Relaxed structures from a DFT study of these cases:
- the reaction SiMe2(NMe2)2 → SiMe2(NMe2)* + NMe2* (SiMe2(NMe2)2 = bis(dimethylamino)dimethylsilane) on amorphous TiO2 with 4.1 OH per nm²
- the reaction O-H* + SiMe2(NMe2)2 → O-SiMe2(NMe2)* + HNMe2 (SiMe2(NMe2)2 = bis(dimethylamino)dimethylsilane) on amorphous TiO2 with 4.1 OH per nm²
- bis(dimethylamino)dimethylsilane adsorbed on amorphous TiO2 with 4.1 OH per nm²

They can include metastable forms and reference structures, such as a clean host or a free molecule. Learned potentials proposed many of the starting structures, and made any amorphous part.

A slab (C6H24N2O75SiTi36), relaxed in r2SCAN+rVV10 with the first 47 atoms held:
144
Lattice="13 0 0 -6.5 11.2583 0 0 0 32.5" pbc="T T F"
O 7.145 3.862 6
O -3.152 5.491 6.403
O 4.19 3.112 6.476
O 3.922 0.177 6.751
Ti 8.773 4.061 6.781
O -2.293 8.465 6.923
O 9.6 2.466 7.042
Ti 5.65 3.967 7.07
Ti -2.344 6.75 7.476
Ti 3.905 1.723 7.724
O 5.365 5.664 7.66
Ti -2.189 10.043 7.885
O -0.652 6.258 7.987
Ti 9.406 1.253 8.396
O 8.118 4.448 8.43
O 4.618 8.38 8.356
O 4.009 11.092 8.418
O 5.609 2.754 8.466
O 7.615 0.843 8.588
O 2.293 1.978 8.579
O -0.467 9.516 8.633
O -3.709 9.711 8.83
Ti 5.281 6.845 9.042
O 4.681 0.531 9.054
O -3.212 6.684 9.059
O 7.301 7.459 9.077
O 1.489 4.777 9.332
O 6.505 10.214 9.358
Ti 4.756 9.804 9.48
Ti 6.247 1.338 9.596
Ti 8.244 5.801 9.605
Ti 0.102 5.889 9.558
Ti -5.104 9.102 9.731
O 9.808 2.031 9.946
O 3.756 6.204 9.909
Ti 1.299 1.832 10.098
Ti 0.307 9.35 10.187
O 2.165 9.78 10.227
O -0.526 1.768 10.281
O 6.402 5.481 10.282
O 0.693 7.411 10.531
Ti 2.87 4.807 10.566
O -1.097 5.112 10.661
O 4.293 3.589 10.766
O 5.373 8.192 10.752
O -0.17 11.157 10.923
O 1.778 0.325 10.963
O 6.798 2.556 11.088
Ti 10.983 1.428 11.198
O 8.907 5.048 11.16
O -1.377 8.981 11.247
O 1.8 3.079 11.349
O 4.397 10.726 11.275
Ti 5.819 4.231 11.426
O -4.374 8.772 11.432
Ti -2.449 4.958 11.843
Ti 2.662 10.146 11.956
O 1.94 5.52 12.096
O 8.795 0.738 12.172
O 10.681 3.059 12.151
O 4.671 5.575 12.337
Ti 1.509 7.298 12.297
Ti 5.059 7.482 12.348
O 3.121 8.127 12.339
Ti -2.799 8.595 12.319
O 0.935 9.37 12.438
O -2.428 6.774 12.526
Ti -0.725 10.466 12.619
Ti 2.159 0.083 12.722
Ti 7.509 1.888 12.745
O -2.67 10.649 12.707
O 6.795 6.961 12.983
O 11.896 1.181 13.091
Ti 1.829 3.378 13.225
O 6.304 3.88 13.296
O 5.469 8.971 13.426
O 6.319 0.736 13.506
O 2.145 1.633 13.597
O -5.583 10.331 13.596
O -2.222 4.758 13.806
Ti -1.52 2.983 13.9
O 0.519 6.927 13.886
O -1.2 9.124 13.897
Ti 5.423 10.784 13.872
O 0.217 3.626 13.978
H 0.268 5.998 14.01
Ti 7.331 8.343 13.977
O 3.49 10.446 13.986
O -3.771 8.2 14.056
O 8.374 2.639 14.19
O 3.205 4.031 14.225
Ti 4.741 4.948 14.156
Ti -2.91 6.464 14.424
O 4.344 6.706 14.594
H 7.195 0.473 15.026
Ti 7.49 4.211 14.99
O 8.543 5.678 15.001
Ti -0.412 8.335 15.295
O 10.717 2.389 15.394
O 1.332 8.943 15.446
O 7.945 0.406 15.647
O 5.846 4.728 15.631
O -1.628 6.888 15.575
Ti 2.72 10.067 15.609
O 5.815 11.063 15.638
O 6.72 8.143 15.672
H 6.287 10.32 16.048
Ti 5.01 7.535 16.087
Ti 9.066 1.933 16.163
O 3.954 8.936 16.399
O 8.033 3.392 16.525
H 10.941 0.207 16.635
O 9.975 0.241 16.798
O -0.983 9.275 16.769
H -1.768 4.297 16.986
H -1.898 9.157 17.042
H 5.991 0.976 17.331
H 5.323 5.614 17.363
H -0.938 2.135 17.545
H 9.612 4.81 17.475
O 4.992 6.502 17.575
H 6.233 2.682 17.753
C 10.492 4.254 17.786
H 0.973 10.578 18.003
C 6.376 1.66 18.092
N 10.15 2.841 18.057
N 7.803 1.371 18.312
C 11.396 2.136 18.41
H 7.477 4.629 18.613
H 11.194 1.106 18.695
H -2.076 4.726 18.676
C 1.425 11.232 18.754
H 2.466 10.95 18.888
H 5.799 1.498 19.012
H -1.098 2.639 19.241
Si 8.771 2.57 19.166
C 7.84 4.136 19.513
H 0.884 11.072 19.695
H 8.477 4.838 20.055
H 6.982 3.917 20.155
H 9.935 0.945 20.701
C 9.393 1.886 20.785
H 10.055 2.61 21.268
H 8.548 1.721 21.458

A slab (C6H24N2O75SiTi36), relaxed in r2SCAN+rVV10 with the first 47 atoms held:
144
Lattice="13 0 0 -6.5 11.2583 0 0 0 32.5" pbc="T T F"
O 7.145 3.862 6
O -3.152 5.491 6.403
O 4.19 3.112 6.476
O 3.922 0.177 6.751
Ti 8.773 4.061 6.781
O -2.293 8.465 6.923
O 9.6 2.466 7.042
Ti 5.65 3.967 7.07
Ti -2.344 6.75 7.476
Ti 3.905 1.723 7.724
O 5.365 5.664 7.66
Ti -2.189 10.043 7.885
O -0.652 6.258 7.987
Ti 9.406 1.253 8.396
O 8.118 4.448 8.43
O 4.618 8.38 8.356
O 4.009 11.092 8.418
O 5.609 2.754 8.466
O 7.615 0.843 8.588
O 2.293 1.978 8.579
O -0.467 9.516 8.633
O -3.709 9.711 8.83
Ti 5.281 6.845 9.042
O 4.681 0.531 9.054
O -3.212 6.684 9.059
O 7.301 7.459 9.077
O 1.489 4.777 9.332
O 6.505 10.214 9.358
Ti 4.756 9.804 9.48
Ti 6.247 1.338 9.596
Ti 8.244 5.801 9.605
Ti 0.102 5.889 9.558
Ti -5.104 9.102 9.731
O 9.808 2.031 9.946
O 3.756 6.204 9.909
Ti 1.299 1.832 10.098
Ti 0.307 9.35 10.187
O 2.165 9.78 10.227
O -0.526 1.768 10.281
O 6.402 5.481 10.282
O 0.693 7.411 10.531
Ti 2.87 4.807 10.566
O -1.097 5.112 10.661
O 4.293 3.589 10.766
O 5.373 8.192 10.752
O -0.17 11.157 10.923
O 1.778 0.325 10.963
O 6.782 2.571 11.073
Ti 10.989 1.422 11.2
O 8.901 5.041 11.156
O 1.806 3.087 11.332
O -1.378 8.981 11.282
O 4.386 10.724 11.267
Ti 5.808 4.261 11.447
O -4.392 8.749 11.43
Ti -2.453 4.953 11.837
Ti 2.674 10.123 11.959
O 10.702 3.055 12.147
O 1.959 5.509 12.111
O 8.775 0.716 12.165
Ti 1.501 7.299 12.304
Ti -2.837 8.579 12.328
O 4.681 5.581 12.374
Ti 5.071 7.505 12.364
O 3.123 8.131 12.366
O 0.934 9.358 12.432
O -2.437 6.767 12.527
Ti -0.746 10.422 12.627
Ti 2.144 0.094 12.726
Ti 7.461 1.844 12.676
O -2.703 10.618 12.712
O 6.803 6.971 12.956
O 11.92 1.187 13.099
Ti 1.863 3.428 13.197
O 6.345 3.893 13.32
O 6.262 0.748 13.466
O 5.464 8.961 13.486
O 2.113 1.666 13.565
O -5.575 10.337 13.62
O -2.208 4.752 13.785
O 0.476 6.917 13.845
Ti -1.45 2.997 13.877
O 0.261 3.689 13.96
H 0.215 5.989 13.962
Ti 7.313 8.339 13.987
O -1.171 9.186 13.983
O 3.506 10.492 14.036
Ti 5.45 10.813 13.97
O 8.391 2.598 14.128
O -3.772 8.181 14.056
O 3.256 3.997 14.238
Ti 4.779 4.941 14.199
Ti -2.913 6.436 14.429
O 4.358 6.666 14.678
H 7.093 0.355 15.002
O 8.542 5.601 15.017
Ti 7.5 4.151 15.055
H -2.798 11.011 15.255
O 10.789 2.441 15.391
Ti -0.403 8.328 15.366
O 1.403 8.841 15.395
H 3.672 1.512 15.466
O 7.859 0.331 15.605
O -1.632 6.863 15.554
Ti 2.702 10.029 15.633
O 5.88 4.643 15.689
O 6.756 7.999 15.659
O 5.868 11.149 15.66
Ti 9.069 1.862 15.791
C 3.899 0.566 15.958
Ti 5.028 7.569 16.129
H 0.234 0.038 16.196
H 4.972 0.541 16.171
H 1.609 2.373 16.188
O 3.989 8.998 16.434
H -4.022 9.147 16.351
O 8.174 3.185 16.54
O 9.866 0.342 16.796
H 10.839 0.294 16.758
H -0.045 2.198 16.789
O -0.887 9.211 16.827
C 1.009 2.069 17.047
H -1.691 9.538 17.318
N 1.273 0.652 17.369
C -3.93 8.896 17.406
H 5.417 5.679 17.488
H -3.37 7.958 17.474
Si 3.022 0.338 17.568
O 5.023 6.554 17.623
H -4.935 8.724 17.806
H 1.239 2.731 17.891
N -3.217 9.959 18.114
H 12.419 0.412 18.35
H 3.707 2.528 18.439
C 0.484 0.256 18.546
C 3.726 1.51 18.835
H -5.866 10.458 18.766
H 4.772 1.266 19.033
H 0.742 0.844 19.436
C -3.035 9.633 19.525
H -2.475 8.698 19.614
H 3.192 1.511 19.787
H -3.992 9.498 20.046
H -2.471 10.414 20.032

A slab (C6H24N2O75SiTi36), relaxed in r2SCAN+rVV10 with the first 47 atoms held:
144
Lattice="13 0 0 -6.5 11.2583 0 0 0 32.5" pbc="T T F"
O 7.145 3.862 6
O -3.152 5.491 6.403
O 4.19 3.112 6.476
O 3.922 0.177 6.751
Ti 8.773 4.061 6.781
O -2.293 8.465 6.923
O 9.6 2.466 7.042
Ti 5.65 3.967 7.07
Ti -2.344 6.75 7.476
Ti 3.905 1.723 7.724
O 5.365 5.664 7.66
Ti -2.189 10.043 7.885
O -0.652 6.258 7.987
Ti 9.406 1.253 8.396
O 8.118 4.448 8.43
O 4.618 8.38 8.356
O 4.009 11.092 8.418
O 5.609 2.754 8.466
O 7.615 0.843 8.588
O 2.293 1.978 8.579
O -0.467 9.516 8.633
O -3.709 9.711 8.83
Ti 5.281 6.845 9.042
O 4.681 0.531 9.054
O -3.212 6.684 9.059
O 7.301 7.459 9.077
O 1.489 4.777 9.332
O 6.505 10.214 9.358
Ti 4.756 9.804 9.48
Ti 6.247 1.338 9.596
Ti 8.244 5.801 9.605
Ti 0.102 5.889 9.558
Ti -5.104 9.102 9.731
O 9.808 2.031 9.946
O 3.756 6.204 9.909
Ti 1.299 1.832 10.098
Ti 0.307 9.35 10.187
O 2.165 9.78 10.227
O -0.526 1.768 10.281
O 6.402 5.481 10.282
O 0.693 7.411 10.531
Ti 2.87 4.807 10.566
O -1.097 5.112 10.661
O 4.293 3.589 10.766
O 5.373 8.192 10.752
O -0.17 11.157 10.923
O 1.778 0.325 10.963
O 6.782 2.571 11.073
Ti 10.989 1.421 11.2
O 8.901 5.041 11.156
O 1.806 3.088 11.331
O -1.378 8.981 11.282
O 4.387 10.723 11.267
Ti 5.807 4.262 11.447
O -4.392 8.749 11.429
Ti -2.453 4.953 11.836
Ti 2.674 10.121 11.959
O 10.702 3.055 12.146
O 1.957 5.508 12.112
O 8.776 0.715 12.165
Ti 1.499 7.299 12.305
Ti -2.838 8.579 12.328
O 4.679 5.581 12.373
Ti 5.07 7.505 12.363
O 3.122 8.13 12.365
O 0.935 9.357 12.433
O -2.436 6.767 12.526
Ti -0.748 10.422 12.628
Ti 2.143 0.094 12.727
Ti 7.462 1.841 12.674
O -2.703 10.618 12.713
O 6.802 6.97 12.955
O 11.918 1.187 13.099
Ti 1.861 3.431 13.196
O 6.343 3.895 13.32
O 6.263 0.748 13.465
O 5.464 8.961 13.485
O 2.11 1.668 13.563
O -5.576 10.336 13.619
O -2.21 4.752 13.785
O 0.474 6.918 13.846
Ti -1.452 2.997 13.875
O 0.258 3.692 13.958
H 0.214 5.99 13.964
Ti 7.313 8.337 13.986
O -1.17 9.187 13.985
O 3.506 10.49 14.037
Ti 5.449 10.812 13.971
O 8.389 2.597 14.127
O -3.773 8.18 14.054
O 3.254 3.999 14.236
Ti 4.777 4.941 14.199
Ti -2.915 6.435 14.429
O 4.357 6.667 14.679
H 7.093 0.354 15.001
O 8.539 5.6 15.015
Ti 7.497 4.15 15.054
H -2.776 11.022 15.255
H 3.675 1.523 15.449
O 10.788 2.44 15.391
Ti -0.405 8.329 15.369
O 1.402 8.84 15.402
O 7.86 0.33 15.603
O -1.637 6.865 15.555
Ti 2.703 10.028 15.635
O 5.878 4.643 15.689
O 6.755 7.996 15.658
O 5.869 11.152 15.66
Ti 9.068 1.861 15.79
C 3.909 0.584 15.952
Ti 5.028 7.567 16.131
H 0.235 0.053 16.192
H 4.982 0.573 16.17
H 1.626 2.393 16.162
H -4.056 9.189 16.329
O 3.991 8.997 16.436
O 8.172 3.184 16.539
O 9.865 0.342 16.797
H 10.838 0.293 16.76
H -0.033 2.228 16.754
O -0.895 9.214 16.827
C 1.02 2.097 17.018
H -1.705 9.543 17.307
N 1.277 0.682 17.354
H -3.427 7.975 17.443
C -3.965 8.927 17.382
H 5.423 5.679 17.494
Si 3.024 0.357 17.559
O 5.025 6.552 17.625
H -4.972 8.773 17.783
H 1.245 2.765 17.859
N -3.231 9.973 18.095
H 12.422 0.476 18.34
H 3.726 2.537 18.444
C 0.485 0.304 18.535
C 3.731 1.516 18.834
H -5.883 10.504 18.759
H 4.774 1.26 19.038
H 0.754 0.892 19.422
C -3.042 9.632 19.501
H -2.481 8.696 19.577
H 3.192 1.518 19.783
H -3.997 9.492 20.025
H -2.476 10.408 20.013

A slab (C6H24N2O75SiTi36), relaxed in r2SCAN+rVV10 with the first 47 atoms held:
144
Lattice="13 0 0 -6.5 11.2583 0 0 0 32.5" pbc="T T F"
O 7.145 3.862 6
O -3.152 5.491 6.403
O 4.19 3.112 6.476
O 3.922 0.177 6.751
Ti 8.773 4.061 6.781
O -2.293 8.465 6.923
O 9.6 2.466 7.042
Ti 5.65 3.967 7.07
Ti -2.344 6.75 7.476
Ti 3.905 1.723 7.724
O 5.365 5.664 7.66
Ti -2.189 10.043 7.885
O -0.652 6.258 7.987
Ti 9.406 1.253 8.396
O 8.118 4.448 8.43
O 4.618 8.38 8.356
O 4.009 11.092 8.418
O 5.609 2.754 8.466
O 7.615 0.843 8.588
O 2.293 1.978 8.579
O -0.467 9.516 8.633
O -3.709 9.711 8.83
Ti 5.281 6.845 9.042
O 4.681 0.531 9.054
O -3.212 6.684 9.059
O 7.301 7.459 9.077
O 1.489 4.777 9.332
O 6.505 10.214 9.358
Ti 4.756 9.804 9.48
Ti 6.247 1.338 9.596
Ti 8.244 5.801 9.605
Ti 0.102 5.889 9.558
Ti -5.104 9.102 9.731
O 9.808 2.031 9.946
O 3.756 6.204 9.909
Ti 1.299 1.832 10.098
Ti 0.307 9.35 10.187
O 2.165 9.78 10.227
O -0.526 1.768 10.281
O 6.402 5.481 10.282
O 0.693 7.411 10.531
Ti 2.87 4.807 10.566
O -1.097 5.112 10.661
O 4.293 3.589 10.766
O 5.373 8.192 10.752
O -0.17 11.157 10.923
O 1.778 0.325 10.963
O 6.786 2.575 11.069
Ti 10.986 1.425 11.199
O 8.901 5.044 11.157
O 1.812 3.077 11.346
O -1.384 8.985 11.276
O 4.394 10.719 11.281
Ti 5.807 4.258 11.446
O -4.389 8.761 11.434
Ti -2.454 4.954 11.837
Ti 2.661 10.132 11.959
O 8.786 0.729 12.149
O 10.697 3.06 12.144
O 1.956 5.521 12.096
Ti 1.508 7.295 12.298
Ti -2.832 8.582 12.332
O 4.683 5.584 12.369
Ti 5.07 7.496 12.357
O 3.122 8.127 12.354
O 0.932 9.358 12.431
O -2.439 6.769 12.532
Ti -0.748 10.431 12.622
Ti 2.141 0.079 12.728
Ti 7.476 1.857 12.675
O -2.7 10.619 12.731
O 6.798 6.982 12.988
O 11.898 1.189 13.086
Ti 1.867 3.381 13.219
O 6.339 3.895 13.32
O 6.28 0.75 13.442
O 5.445 8.968 13.463
O 2.134 1.631 13.603
O -5.607 10.339 13.607
O -2.229 4.749 13.791
Ti -1.464 3.001 13.881
O 0.248 3.686 13.931
O 0.492 6.898 13.864
Ti 5.391 10.793 13.894
H 0.247 5.964 13.973
Ti 7.319 8.359 14.005
O -1.171 9.164 13.964
O 3.464 10.48 14.011
O 8.391 2.609 14.133
O -3.778 8.184 14.063
O 3.252 4.021 14.209
Ti 4.777 4.952 14.198
Ti -2.93 6.437 14.43
O 4.368 6.686 14.669
H 7.071 0.392 15.027
O 8.525 5.619 15.016
H 4.268 1.583 15.095
Ti 7.491 4.161 15.058
Ti -0.387 8.278 15.31
O 10.786 2.419 15.391
O 1.382 8.871 15.395
O -1.635 6.852 15.55
O 7.864 0.348 15.591
Ti 2.693 10.045 15.638
O 5.745 11.115 15.637
O 5.881 4.679 15.686
O 6.734 8.119 15.689
Ti 9.061 1.875 15.808
H -4.745 11.223 15.903
H 5.133 0.316 15.981
C 4.678 1.306 16.069
Ti 5.02 7.573 16.142
H 6.368 10.537 16.104
H 5.456 2.025 16.339
O 3.964 8.99 16.435
O 8.164 3.206 16.543
H 0.583 3.533 16.529
O 9.819 0.347 16.828
H 0.479 1.795 16.807
O -0.886 9.121 16.843
H -3.696 10.145 16.82
H 10.79 0.322 16.864
H 2.734 4.692 16.901
C -4.296 11.057 16.885
C 0.886 2.724 17.208
Si 3.307 1.251 17.329
N 2.324 2.663 17.317
H -1.662 8.877 17.355
H 5.398 5.683 17.538
O 5.021 6.57 17.633
H -5.085 10.888 17.624
C 2.918 3.933 17.676
H 3.998 3.826 17.793
H 5.91 0.406 18.191
H 0.401 2.923 18.177
H 2.519 4.326 18.622
N 4.053 1.113 18.875
C 5.353 0.525 19.119
H -1.224 10.79 19.588
H 5.945 1.156 19.795
H 2.315 1.744 19.857
C 3.273 1.272 20.084
H 3.072 0.311 20.58
H 3.798 1.909 20.807

A slab (C6H24N2O75SiTi36), relaxed in r2SCAN+rVV10 with the first 47 atoms held:
144
Lattice="13 0 0 -6.5 11.2583 0 0 0 32.5" pbc="T T F"
O 7.145 3.862 6
O -3.152 5.491 6.403
O 4.19 3.112 6.476
O 3.922 0.177 6.751
Ti 8.773 4.061 6.781
O -2.293 8.465 6.923
O 9.6 2.466 7.042
Ti 5.65 3.967 7.07
Ti -2.344 6.75 7.476
Ti 3.905 1.723 7.724
O 5.365 5.664 7.66
Ti -2.189 10.043 7.885
O -0.652 6.258 7.987
Ti 9.406 1.253 8.396
O 8.118 4.448 8.43
O 4.618 8.38 8.356
O 4.009 11.092 8.418
O 5.609 2.754 8.466
O 7.615 0.843 8.588
O 2.293 1.978 8.579
O -0.467 9.516 8.633
O -3.709 9.711 8.83
Ti 5.281 6.845 9.042
O 4.681 0.531 9.054
O -3.212 6.684 9.059
O 7.301 7.459 9.077
O 1.489 4.777 9.332
O 6.505 10.214 9.358
Ti 4.756 9.804 9.48
Ti 6.247 1.338 9.596
Ti 8.244 5.801 9.605
Ti 0.102 5.889 9.558
Ti -5.104 9.102 9.731
O 9.808 2.031 9.946
O 3.756 6.204 9.909
Ti 1.299 1.832 10.098
Ti 0.307 9.35 10.187
O 2.165 9.78 10.227
O -0.526 1.768 10.281
O 6.402 5.481 10.282
O 0.693 7.411 10.531
Ti 2.87 4.807 10.566
O -1.097 5.112 10.661
O 4.293 3.589 10.766
O 5.373 8.192 10.752
O -0.17 11.157 10.923
O 1.778 0.325 10.963
O 6.777 2.573 11.085
Ti 10.987 1.418 11.191
O 8.894 5.03 11.153
O 1.807 3.081 11.342
O -1.383 8.982 11.273
O 4.397 10.72 11.276
Ti 5.806 4.259 11.445
O -4.403 8.758 11.429
Ti -2.458 4.948 11.826
Ti 2.666 10.117 11.951
O 10.697 3.053 12.139
O 1.96 5.511 12.099
O 8.783 0.716 12.151
Ti 1.498 7.297 12.311
Ti -2.837 8.587 12.312
O 4.678 5.594 12.368
Ti 5.06 7.506 12.357
O 3.128 8.127 12.367
O 0.949 9.337 12.421
O -2.461 6.766 12.499
Ti 2.157 0.093 12.731
Ti 7.451 1.808 12.671
Ti -0.739 10.365 12.68
O -2.706 10.596 12.742
O 6.789 6.994 12.999
O 11.923 1.192 13.078
Ti 1.874 3.404 13.21
O 6.312 3.912 13.331
O 6.272 0.716 13.486
O 5.447 8.992 13.461
O 2.175 1.659 13.586
O -5.594 10.356 13.613
O -2.224 4.751 13.783
Ti -1.457 3.005 13.862
H 0.254 5.961 13.948
O 0.507 6.895 13.865
Ti 5.412 10.814 13.905
O 0.26 3.678 13.952
O -3.794 8.198 14.038
Ti 7.315 8.38 13.996
O -1.124 9.115 13.964
O 3.478 10.514 14.012
O 8.357 2.6 14.126
O 3.235 4.054 14.242
Ti 4.771 4.962 14.194
Ti -2.968 6.45 14.38
O 4.372 6.706 14.668
H 7.071 0.384 15.033
Ti 7.471 4.163 15.045
O 8.496 5.624 14.996
O 10.786 2.411 15.361
O 1.368 8.942 15.383
O -1.74 6.878 15.537
Ti -0.402 8.272 15.481
O 7.849 0.371 15.623
Ti 2.689 10.086 15.621
O 5.863 4.671 15.696
O 6.739 8.166 15.703
O 5.782 11.124 15.658
Ti 9.055 1.893 15.791
H 0.49 5.127 16.113
H 1.937 6.152 16.07
Ti 5.023 7.6 16.124
H 6.273 10.419 16.106
O 3.968 9.01 16.43
O 8.188 3.237 16.537
H -2.06 4.746 16.698
C 1.147 5.756 16.713
O 9.835 0.377 16.822
H 10.809 0.353 16.816
O -1.09 9.28 16.773
H -3.586 6.604 17.335
N 0.384 6.882 17.302
H 5.332 5.671 17.448
H 1.619 5.135 17.486
H 2.152 8.019 17.482
H -1.564 8.706 17.455
O 4.978 6.561 17.604
C -1.705 4.704 17.724
H -0.977 3.892 17.791
H -3.973 8.266 17.775
C -3.534 7.332 18.14
C 1.322 7.701 18.107
H -2.552 4.43 18.359
Si -0.959 6.277 18.363
H 0.811 8.588 18.485
N -2.146 7.554 18.56
H 1.742 7.132 18.941
H 8.852 6.968 18.972
H -2.627 9.342 19.549
C -2.093 8.408 19.748
H 0.59 5.158 19.943
C -0.235 5.869 20.039
H -1.064 8.665 19.997
H -1.011 5.382 20.636
H 0.13 6.723 20.606
H -2.555 7.931 20.622

A slab (C4H17NO75SiTi36), relaxed in r2SCAN+rVV10 with the first 47 atoms held:
134
Lattice="13 0 0 -6.5 11.2583 0 0 0 32.5" pbc="T T F"
O 7.145 3.862 6
O -3.152 5.491 6.403
O 4.19 3.112 6.476
O 3.922 0.177 6.751
Ti 8.773 4.061 6.781
O -2.293 8.465 6.923
O 9.6 2.466 7.042
Ti 5.65 3.967 7.07
Ti -2.344 6.75 7.476
Ti 3.905 1.723 7.724
O 5.365 5.664 7.66
Ti -2.189 10.043 7.885
O -0.652 6.258 7.987
Ti 9.406 1.253 8.396
O 8.118 4.448 8.43
O 4.618 8.38 8.356
O 4.009 11.092 8.418
O 5.609 2.754 8.466
O 7.615 0.843 8.588
O 2.293 1.978 8.579
O -0.467 9.516 8.633
O -3.709 9.711 8.83
Ti 5.281 6.845 9.042
O 4.681 0.531 9.054
O -3.212 6.684 9.059
O 7.301 7.459 9.077
O 1.489 4.777 9.332
O 6.505 10.214 9.358
Ti 4.756 9.804 9.48
Ti 6.247 1.338 9.596
Ti 8.244 5.801 9.605
Ti 0.102 5.889 9.558
Ti -5.104 9.102 9.731
O 9.808 2.031 9.946
O 3.756 6.204 9.909
Ti 1.299 1.832 10.098
Ti 0.307 9.35 10.187
O 2.165 9.78 10.227
O -0.526 1.768 10.281
O 6.402 5.481 10.282
O 0.693 7.411 10.531
Ti 2.87 4.807 10.566
O -1.097 5.112 10.661
O 4.293 3.589 10.766
O 5.373 8.192 10.752
O -0.17 11.157 10.923
O 1.778 0.325 10.963
O 6.781 2.577 11.075
Ti 10.987 1.422 11.193
O 8.895 5.033 11.153
O 1.807 3.082 11.34
O -1.363 8.976 11.314
O 4.397 10.723 11.272
Ti 5.806 4.259 11.446
O -4.427 8.738 11.426
Ti -2.457 4.945 11.827
Ti 2.67 10.123 11.952
O 10.69 3.053 12.146
O 1.957 5.514 12.101
O 8.781 0.711 12.152
Ti 1.508 7.302 12.307
Ti -2.868 8.572 12.292
O 4.682 5.594 12.367
Ti 5.078 7.503 12.361
O 3.131 8.12 12.363
O 0.952 9.332 12.427
O -2.459 6.766 12.498
Ti 2.179 0.108 12.731
Ti 7.452 1.819 12.667
Ti -0.735 10.37 12.692
O -2.699 10.559 12.759
O 6.807 6.997 12.985
O 11.929 1.203 13.076
Ti 1.881 3.417 13.21
O 6.317 3.907 13.325
O 5.477 9.004 13.439
O 6.258 0.741 13.467
O 2.214 1.672 13.583
O -5.571 10.376 13.605
O -2.213 4.758 13.781
Ti -1.458 3.012 13.871
O 0.267 3.675 13.947
O 0.504 6.878 13.882
Ti 5.433 10.825 13.9
H 0.249 5.944 13.965
O -3.773 8.216 14.016
Ti 7.33 8.394 13.975
O 3.511 10.509 14.003
O 8.366 2.594 14.122
O -1.024 9.227 14.109
O 3.226 4.087 14.247
Ti 4.781 4.967 14.199
Ti -2.979 6.446 14.384
O 4.431 6.723 14.665
H 7.096 0.34 15.009
Ti 7.472 4.146 15.048
O 8.481 5.613 14.989
O 10.785 2.428 15.372
Ti -0.286 8.188 15.431
O 1.492 8.86 15.353
O -1.76 6.926 15.508
O 7.875 0.328 15.595
Ti 2.744 10.064 15.62
O 5.804 11.147 15.647
O 5.859 4.642 15.696
O 6.781 8.182 15.681
Ti 9.059 1.874 15.789
Ti 5.079 7.61 16.134
H 6.306 10.46 16.11
H 2.269 5.965 16.243
H 0.185 4.726 16.253
O 8.176 3.203 16.535
O 4.034 9.028 16.458
O 9.842 0.375 16.83
H 10.813 0.369 16.856
O -0.679 8.958 17.037
H -1.217 5.34 17.137
C -0.134 5.278 17.143
N 0.478 6.616 17.139
C 1.938 6.458 17.163
H 2.429 7.423 17.231
H 5.448 5.678 17.454
O 5.094 6.568 17.606
H 0.19 4.709 18.022
H 2.26 5.847 18.014
Si -0.236 7.871 18.195
H -2.502 6.924 18.391
H 1.863 9.063 18.778
C -1.725 7.236 19.092
C 1.035 8.607 19.325
H -1.488 6.393 19.744
H -2.14 8.033 19.713
H 0.574 9.389 19.933
H 1.456 7.861 20.002
